Relaxed structures from a DFT study of interstitial H at the Lomer edge dislocation in Ge (Fd-3m)

They can include metastable forms and reference structures, such as a clean host or a free molecule. Learned potentials proposed many of the starting structures, and made any amorphous part.

The defect in the dipole's cell (Ge560H, charge -1, net moment 0.5 μB), relaxed in r2SCAN with forces of up to 0.13 eV/Å left:
561
Lattice="19.962 -20.1924 -2.0262 19.9653 20.1924 1.9898 0 0 16.0607" pbc="T T T"
Ge 20.065 -18.023 -0.014
Ge 22.164 -16.582 -0.019
Ge 18.206 -16.513 -0.002
Ge 20.492 -12.263 -0.016
Ge 24.498 -12.268 -0.023
Ge 16.585 -12.209 -0.013
Ge 12.655 -12.089 -0.012
Ge 10.642 -10.765 -0.01
Ge 14.658 -10.765 -0.013
Ge 18.556 -10.79 -0.015
Ge 22.497 -10.814 -0.02
Ge 26.561 -10.846 -0.024
Ge 8.644 -6.774 -0.008
Ge 12.635 -6.772 -0.011
Ge 16.507 -6.609 -0.013
Ge 20.376 -6.492 -0.017
Ge 24.4 -6.454 -0.018
Ge 28.506 -6.336 -0.005
Ge 32.632 -6.277 -0.048
Ge 10.639 -5.474 -0.01
Ge 6.782 -5.264 -0.008
Ge 14.498 -5.264 -0.012
Ge 18.339 -5.055 -0.017
Ge 22.309 -5.031 -0.02
Ge 26.36 -4.958 -0.023
Ge 34.825 -4.934 -0.04
Ge 30.513 -4.815 -0.035
Ge 9.397 -1.309 -0.009
Ge 11.888 -1.308 -0.01
Ge 5.646 -0.816 -0.004
Ge 15.641 -0.816 -0.015
Ge 1.63 -0.737 0.001
Ge 19.668 -0.741 -0.016
Ge 23.7 -0.69 -0.02
Ge 37.538 -0.678 -0.031
Ge 27.795 -0.563 -0.029
Ge 33.544 -0.458 0.015
Ge 30.596 -3.238 1.95
Ge 19.693 -19.436 1.989
Ge 18.375 -15.109 2.003
Ge 22.341 -15.149 1.989
Ge 20.407 -13.68 1.996
Ge 24.426 -13.732 1.986
Ge 16.519 -13.58 1.996
Ge 10.64 -9.429 1.998
Ge 14.655 -9.425 1.995
Ge 18.551 -9.397 1.994
Ge 22.491 -9.365 1.989
Ge 26.551 -9.359 1.995
Ge 30.601 -9.323 1.979
Ge 8.629 -8.105 2
Ge 12.651 -8.103 1.996
Ge 16.578 -7.98 1.994
Ge 20.477 -7.919 1.991
Ge 24.489 -7.921 1.988
Ge 28.551 -7.846 1.991
Ge 10.642 -4.172 1.997
Ge 6.869 -3.902 2
Ge 14.415 -3.902 1.996
Ge 18.161 -3.637 1.99
Ge 22.138 -3.597 1.987
Ge 26.249 -3.492 1.982
Ge 34.97 -3.482 1.973
Ge 8.87 -2.596 1.998
Ge 12.413 -2.598 1.997
Ge 5.194 -2.215 2.002
Ge 16.089 -2.214 1.992
Ge 20.035 -2.15 1.99
Ge 24.052 -2.108 1.987
Ge 37.168 -2.099 1.971
Ge 28.221 -1.97 1.98
Ge 33.012 -1.95 1.956
Ge 8.279 1.977 2.002
Ge 13.01 1.977 1.995
Ge 4.117 2.121 2.008
Ge 17.177 2.119 1.991
Ge 21.197 2.162 1.989
Ge 25.149 2.22 1.986
Ge 36.119 2.263 2.003
Ge 28.847 2.58 1.967
Ge 32.388 2.601 1.974
Ge 10.643 3.249 1.999
Ge 6.309 3.504 2.003
Ge 14.98 3.503 1.995
Ge 19.093 3.608 1.991
Ge 23.078 3.643 1.989
Ge 26.843 3.89 1.976
Ge 34.395 3.904 1.98
Ge 30.61 4.168 1.976
Ge 8.618 7.834 2.001
Ge 12.666 7.838 1.996
Ge 16.748 7.929 1.993
Ge 20.763 7.924 1.988
Ge 24.669 7.976 1.983
Ge 28.596 8.101 1.982
Ge 10.639 9.346 1.999
Ge 14.679 9.354 1.994
Ge 18.752 9.375 1.991
Ge 22.696 9.398 1.985
Ge 26.592 9.425 1.983
Ge 24.736 13.584 1.984
Ge 16.827 13.748 1.992
Ge 20.863 13.701 1.99
Ge 22.902 15.137 1.984
Ge 18.926 15.165 1.988
Ge 20.057 -18.031 3.996
Ge 22.157 -16.586 3.993
Ge 18.181 -16.542 3.997
Ge 20.497 -12.255 3.999
Ge 24.495 -12.273 3.998
Ge 16.582 -12.208 4.002
Ge 12.653 -12.091 4.004
Ge 26.558 -10.854 3.997
Ge 10.64 -10.766 4.005
Ge 14.655 -10.765 4.002
Ge 18.556 -10.791 4.001
Ge 22.501 -10.811 3.997
Ge 8.644 -6.773 4.007
Ge 12.637 -6.771 4.003
Ge 16.512 -6.608 4.002
Ge 20.387 -6.489 3.996
Ge 24.42 -6.449 3.992
Ge 28.553 -6.302 3.983
Ge 32.657 -6.294 3.981
Ge 10.64 -5.473 4.005
Ge 6.781 -5.264 4.007
Ge 14.501 -5.264 4.003
Ge 18.347 -5.055 3.998
Ge 22.326 -5.031 3.995
Ge 26.391 -4.953 3.99
Ge 34.82 -4.947 3.98
Ge 30.605 -4.76 3.975
Ge 9.396 -1.308 4.006
Ge 11.888 -1.308 4.005
Ge 5.638 -0.819 4.011
Ge 15.646 -0.817 4
Ge 1.613 -0.741 4.013
Ge 19.677 -0.742 3.998
Ge 23.717 -0.69 3.995
Ge 37.506 -0.686 3.98
Ge 27.822 -0.555 3.989
Ge 33.404 -0.548 3.978
Ge 7.864 0.56 4.01
Ge 13.419 0.56 4.002
Ge 3.766 0.7 4.013
Ge 17.521 0.7 3.998
Ge 21.561 0.752 3.996
Ge 25.596 0.824 3.994
Ge 35.635 0.836 3.982
Ge 29.367 1.305 3.986
Ge 31.863 1.312 3.984
Ge 10.645 4.784 4.007
Ge 6.439 4.965 4.011
Ge 14.851 4.966 4.003
Ge 18.914 5.042 3.998
Ge 22.896 5.061 3.995
Ge 26.752 5.256 3.985
Ge 34.473 5.269 3.984
Ge 30.609 5.47 3.985
Ge 8.593 6.317 4.009
Ge 12.693 6.318 4.004
Ge 16.823 6.461 4.001
Ge 20.858 6.497 3.997
Ge 24.74 6.603 3.989
Ge 28.611 6.769 3.989
Ge 32.605 6.772 3.985
Ge 18.753 10.828 3.999
Ge 22.697 10.792 3.994
Ge 26.591 10.765 3.991
Ge 14.674 10.865 3.999
Ge 24.668 12.212 3.992
Ge 16.752 12.281 3.998
Ge 20.768 12.272 3.995
Ge 12.661 12.392 3.991
Ge 19.114 16.597 3.997
Ge 23.089 16.553 3.994
Ge 21.216 18.043 3.995
Ge 19.692 -19.436 6.004
Ge 22.336 -15.156 6.001
Ge 18.372 -15.112 5.994
Ge 20.404 -13.686 5.998
Ge 24.42 -13.743 5.998
Ge 16.518 -13.581 6.007
Ge 10.641 -9.429 6.013
Ge 14.657 -9.424 6.009
Ge 18.555 -9.396 6.007
Ge 22.498 -9.361 6.003
Ge 26.568 -9.339 5.998
Ge 30.606 -9.322 5.994
Ge 8.629 -8.104 6.014
Ge 12.652 -8.102 6.011
Ge 16.581 -7.979 6.009
Ge 20.483 -7.916 6.005
Ge 24.497 -7.913 6.001
Ge 28.579 -7.814 5.996
Ge 10.641 -4.172 6.013
Ge 6.868 -3.902 6.015
Ge 14.416 -3.902 6.011
Ge 18.164 -3.637 6.005
Ge 22.146 -3.597 6.002
Ge 26.261 -3.492 5.999
Ge 34.957 -3.488 5.99
Ge 30.607 -3.234 5.994
Ge 8.87 -2.596 6.013
Ge 12.413 -2.598 6.012
Ge 5.191 -2.216 6.018
Ge 16.091 -2.215 6.007
Ge 20.04 -2.151 6.005
Ge 24.061 -2.109 6.002
Ge 37.152 -2.105 5.986
Ge 28.231 -1.967 5.999
Ge 32.987 -1.958 5.991
Ge 8.276 1.976 6.016
Ge 13.012 1.977 6.009
Ge 4.11 2.118 6.02
Ge 17.179 2.119 6.005
Ge 21.2 2.161 6.003
Ge 25.152 2.221 6.001
Ge 36.071 2.23 5.989
Ge 28.84 2.593 5.995
Ge 32.385 2.599 5.994
Ge 10.643 3.245 6.013
Ge 6.305 3.502 6.017
Ge 14.982 3.502 6.01
Ge 19.095 3.607 6.006
Ge 23.079 3.644 6.003
Ge 26.837 3.899 5.997
Ge 34.385 3.908 5.992
Ge 30.61 4.171 5.995
Ge 8.62 7.837 6.016
Ge 12.668 7.837 6.013
Ge 16.748 7.931 6.007
Ge 20.763 7.924 6.004
Ge 24.67 7.973 5.999
Ge 28.595 8.099 5.997
Ge 10.644 9.348 6.012
Ge 14.677 9.358 6.007
Ge 18.753 9.375 6.006
Ge 22.698 9.396 6.001
Ge 26.592 9.423 5.998
Ge 24.735 13.584 5.999
Ge 16.829 13.746 6.007
Ge 20.861 13.702 6.004
Ge 22.899 15.137 6.001
Ge 18.921 15.162 6.004
Ge 20.063 -18.025 8.009
Ge 22.162 -16.586 8.008
Ge 18.205 -16.514 7.999
Ge 20.49 -12.265 8.009
Ge 24.495 -12.275 8
Ge 16.584 -12.21 8.014
Ge 12.655 -12.089 8.018
Ge 26.557 -10.855 7.997
Ge 10.641 -10.766 8.02
Ge 14.657 -10.766 8.016
Ge 18.555 -10.792 8.013
Ge 22.496 -10.818 8.006
Ge 8.644 -6.773 8.022
Ge 12.637 -6.771 8.018
Ge 16.512 -6.608 8.016
Ge 20.386 -6.489 8.011
Ge 24.421 -6.448 8.008
Ge 28.553 -6.302 8.01
Ge 32.657 -6.293 8.004
Ge 10.64 -5.473 8.021
Ge 6.781 -5.264 8.023
Ge 14.501 -5.264 8.018
Ge 18.347 -5.055 8.014
Ge 22.326 -5.031 8.011
Ge 26.392 -4.953 8.008
Ge 34.82 -4.946 8
Ge 30.605 -4.76 8.014
Ge 9.396 -1.309 8.021
Ge 11.888 -1.309 8.02
Ge 5.638 -0.817 8.025
Ge 15.646 -0.817 8.014
Ge 1.611 -0.742 8.028
Ge 19.677 -0.742 8.013
Ge 23.717 -0.691 8.01
Ge 37.506 -0.686 7.992
Ge 27.823 -0.555 8.009
Ge 33.404 -0.548 8.004
Ge 7.865 0.56 8.023
Ge 13.419 0.56 8.016
Ge 3.764 0.701 8.028
Ge 17.521 0.7 8.013
Ge 21.561 0.752 8.01
Ge 25.595 0.824 8.008
Ge 35.635 0.836 7.995
Ge 29.368 1.305 8.004
Ge 31.863 1.312 8.005
Ge 10.644 4.782 8.02
Ge 6.44 4.965 8.023
Ge 14.851 4.965 8.017
Ge 18.914 5.043 8.012
Ge 22.895 5.061 8.01
Ge 26.751 5.255 8.009
Ge 34.471 5.268 8.001
Ge 30.608 5.47 8.005
Ge 8.595 6.316 8.021
Ge 12.693 6.315 8.019
Ge 16.822 6.463 8.015
Ge 20.858 6.497 8.012
Ge 24.74 6.602 8.008
Ge 28.611 6.768 8.005
Ge 32.604 6.771 8.001
Ge 18.754 10.827 8.014
Ge 22.696 10.792 8.008
Ge 26.591 10.764 8.006
Ge 14.681 10.859 8.018
Ge 24.668 12.212 8.007
Ge 16.753 12.28 8.015
Ge 20.767 12.273 8.01
Ge 12.669 12.38 8.019
Ge 19.105 16.597 8.012
Ge 23.083 16.555 8.01
Ge 21.208 18.044 8.01
Ge 19.713 -19.432 10.016
Ge 22.34 -15.152 10.016
Ge 18.371 -15.116 10.02
Ge 20.403 -13.686 10.019
Ge 24.426 -13.734 10.013
Ge 16.521 -13.579 10.023
Ge 10.641 -9.429 10.028
Ge 14.655 -9.426 10.023
Ge 18.551 -9.399 10.021
Ge 22.49 -9.367 10.013
Ge 26.551 -9.359 9.999
Ge 30.601 -9.323 10.01
Ge 8.629 -8.105 10.03
Ge 12.651 -8.104 10.026
Ge 16.578 -7.98 10.023
Ge 20.477 -7.92 10.018
Ge 24.487 -7.922 10.011
Ge 28.551 -7.846 10.002
Ge 10.642 -4.172 10.028
Ge 6.87 -3.902 10.03
Ge 14.415 -3.903 10.026
Ge 18.161 -3.637 10.02
Ge 22.139 -3.596 10.017
Ge 26.249 -3.492 10.015
Ge 34.97 -3.483 10.008
Ge 30.596 -3.238 10.039
Ge 8.87 -2.596 10.028
Ge 12.414 -2.598 10.027
Ge 5.194 -2.215 10.033
Ge 16.089 -2.214 10.023
Ge 20.035 -2.15 10.02
Ge 24.052 -2.107 10.018
Ge 37.167 -2.099 10.001
Ge 28.221 -1.97 10.018
Ge 33.011 -1.95 10.027
Ge 8.278 1.976 10.03
Ge 13.011 1.977 10.024
Ge 4.117 2.119 10.034
Ge 17.178 2.119 10.02
Ge 21.197 2.162 10.016
Ge 25.149 2.219 10.016
Ge 36.118 2.263 9.975
Ge 28.847 2.579 10.024
Ge 32.388 2.601 10.015
Ge 10.643 3.246 10.027
Ge 6.309 3.503 10.03
Ge 14.981 3.502 10.024
Ge 19.094 3.608 10.019
Ge 23.078 3.643 10.017
Ge 26.843 3.89 10.017
Ge 34.395 3.904 10.005
Ge 30.61 4.168 10.013
Ge 8.62 7.835 10.028
Ge 12.667 7.837 10.026
Ge 16.747 7.93 10.024
Ge 20.763 7.924 10.019
Ge 24.669 7.976 10.015
Ge 28.596 8.101 10.012
Ge 10.643 9.348 10.029
Ge 14.677 9.357 10.028
Ge 18.753 9.375 10.022
Ge 22.697 9.397 10.016
Ge 26.592 9.424 10.013
Ge 24.735 13.584 10.014
Ge 16.83 13.746 10.024
Ge 20.861 13.702 10.019
Ge 22.899 15.136 10.017
Ge 18.922 15.164 10.02
Ge 20.066 -18.026 12.027
Ge 22.165 -16.584 12.024
Ge 18.196 -16.529 12.028
Ge 20.493 -12.262 12.027
Ge 24.497 -12.27 12.022
Ge 16.585 -12.209 12.031
Ge 12.657 -12.09 12.034
Ge 10.643 -10.767 12.035
Ge 14.658 -10.765 12.032
Ge 18.557 -10.791 12.03
Ge 22.498 -10.813 12.024
Ge 26.56 -10.846 12.017
Ge 8.644 -6.773 12.037
Ge 12.636 -6.772 12.033
Ge 16.507 -6.609 12.03
Ge 20.376 -6.492 12.024
Ge 24.4 -6.455 12.016
Ge 28.507 -6.335 11.997
Ge 32.631 -6.278 12.034
Ge 10.639 -5.474 12.036
Ge 6.782 -5.263 12.038
Ge 14.498 -5.264 12.033
Ge 18.339 -5.055 12.029
Ge 22.309 -5.032 12.025
Ge 26.36 -4.958 12.022
Ge 34.823 -4.934 12.02
Ge 30.515 -4.815 12.022
Ge 9.398 -1.308 12.036
Ge 11.888 -1.309 12.035
Ge 5.645 -0.817 12.04
Ge 15.641 -0.816 12.029
Ge 1.631 -0.738 12.041
Ge 19.667 -0.741 12.027
Ge 23.699 -0.69 12.025
Ge 37.537 -0.677 12.002
Ge 27.795 -0.564 12.027
Ge 33.543 -0.458 11.968
Ge 7.869 0.561 12.037
Ge 13.417 0.561 12.031
Ge 3.776 0.704 12.041
Ge 17.516 0.701 12.027
Ge 21.552 0.754 12.023
Ge 25.584 0.82 12.022
Ge 35.708 0.892 11.976
Ge 29.378 1.274 12.029
Ge 31.886 1.305 12.026
Ge 10.644 4.783 12.034
Ge 6.439 4.965 12.038
Ge 14.85 4.965 12.031
Ge 18.915 5.041 12.027
Ge 22.897 5.059 12.025
Ge 26.752 5.257 12.022
Ge 34.477 5.268 12.012
Ge 30.611 5.474 12.018
Ge 8.593 6.316 12.036
Ge 12.693 6.318 12.034
Ge 16.823 6.461 12.03
Ge 20.858 6.496 12.027
Ge 24.739 6.603 12.022
Ge 28.612 6.77 12.019
Ge 32.608 6.772 12.015
Ge 18.753 10.828 12.029
Ge 22.696 10.793 12.023
Ge 26.591 10.765 12.021
Ge 14.675 10.865 12.037
Ge 24.668 12.213 12.021
Ge 16.752 12.281 12.033
Ge 20.767 12.273 12.025
Ge 12.661 12.392 12.046
Ge 19.113 16.596 12.029
Ge 23.088 16.555 12.025
Ge 21.215 18.044 12.026
Ge 19.713 -19.431 14.039
Ge 22.341 -15.152 14.033
Ge 18.371 -15.116 14.039
Ge 20.404 -13.686 14.035
Ge 24.426 -13.734 14.03
Ge 16.522 -13.579 14.04
Ge 10.641 -9.429 14.043
Ge 14.656 -9.425 14.04
Ge 18.552 -9.397 14.038
Ge 22.492 -9.364 14.032
Ge 26.557 -9.345 14.028
Ge 30.596 -9.325 14.025
Ge 8.629 -8.104 14.045
Ge 12.652 -8.103 14.041
Ge 16.579 -7.979 14.039
Ge 20.478 -7.916 14.035
Ge 24.488 -7.914 14.03
Ge 28.56 -7.825 14.026
Ge 10.643 -4.172 14.043
Ge 6.878 -3.903 14.046
Ge 14.408 -3.903 14.041
Ge 18.138 -3.638 14.036
Ge 22.083 -3.601 14.032
Ge 26.127 -3.504 14.03
Ge 35.123 -3.477 14.02
Ge 30.265 -3.338 14.024
Ge 8.875 -2.597 14.044
Ge 12.411 -2.597 14.043
H 31.826 -2.396 14.022
Ge 5.21 -2.214 14.048
Ge 16.076 -2.214 14.038
Ge 20.003 -2.152 14.036
Ge 23.978 -2.115 14.033
Ge 37.251 -2.099 14.015
Ge 28.06 -2.013 14.03
Ge 33.412 -1.75 14.022
Ge 8.278 1.977 14.046
Ge 13.01 1.977 14.04
Ge 17.178 2.119 14.036
Ge 21.199 2.161 14.033
Ge 25.152 2.218 14.031
Ge 36.099 2.251 14.02
Ge 28.853 2.584 14.025
Ge 32.393 2.609 14.025
Ge 10.642 3.248 14.043
Ge 6.308 3.504 14.047
Ge 14.98 3.503 14.04
Ge 19.094 3.607 14.036
Ge 23.08 3.642 14.033
Ge 26.844 3.89 14.027
Ge 34.397 3.912 14.023
Ge 30.613 4.173 14.025
Ge 8.617 7.835 14.043
Ge 12.666 7.838 14.042
Ge 16.748 7.928 14.038
Ge 20.763 7.924 14.034
Ge 24.669 7.977 14.029
Ge 28.596 8.101 14.027
Ge 10.639 9.345 14.043
Ge 14.679 9.355 14.04
Ge 18.752 9.375 14.036
Ge 22.696 9.398 14.031
Ge 26.592 9.424 14.028
Ge 24.736 13.584 14.029
Ge 16.826 13.748 14.039
Ge 20.862 13.702 14.033
Ge 22.902 15.138 14.033
Ge 18.925 15.164 14.038
Ge 4.118 2.119 14.052
Ge 13.416 0.562 16.048
Ge 17.516 0.701 16.045
Ge 21.552 0.753 16.043
Ge 25.584 0.82 16.041
Ge 29.378 1.275 16.022
Ge 31.886 1.305 16.025
Ge 14.85 4.966 16.047
Ge 18.915 5.041 16.043
Ge 22.897 5.059 16.04
Ge 26.752 5.257 16.033
Ge 34.477 5.268 16.034
Ge 30.611 5.474 16.033
Ge 12.692 6.319 16.049
Ge 16.823 6.461 16.046
Ge 20.858 6.496 16.042
Ge 24.739 6.603 16.036
Ge 28.612 6.77 16.035
Ge 32.609 6.772 16.032
Ge 18.752 10.828 16.044
Ge 22.695 10.794 16.038
Ge 26.591 10.765 16.036
Ge 14.678 10.859 16.048
Ge 24.667 12.213 16.037
Ge 16.751 12.28 16.046
Ge 20.766 12.274 16.041
Ge 12.66 12.375 16.05
Ge 19.172 16.599 16.044
Ge 23.111 16.556 16.04
Ge 21.251 18.051 16.042
Ge 7.87 0.562 16.055
Ge 3.775 0.704 16.061
Ge 35.709 0.892 16.063
Ge 10.644 4.784 16.051
Ge 6.44 4.965 16.055
Ge 8.592 6.318 16.052
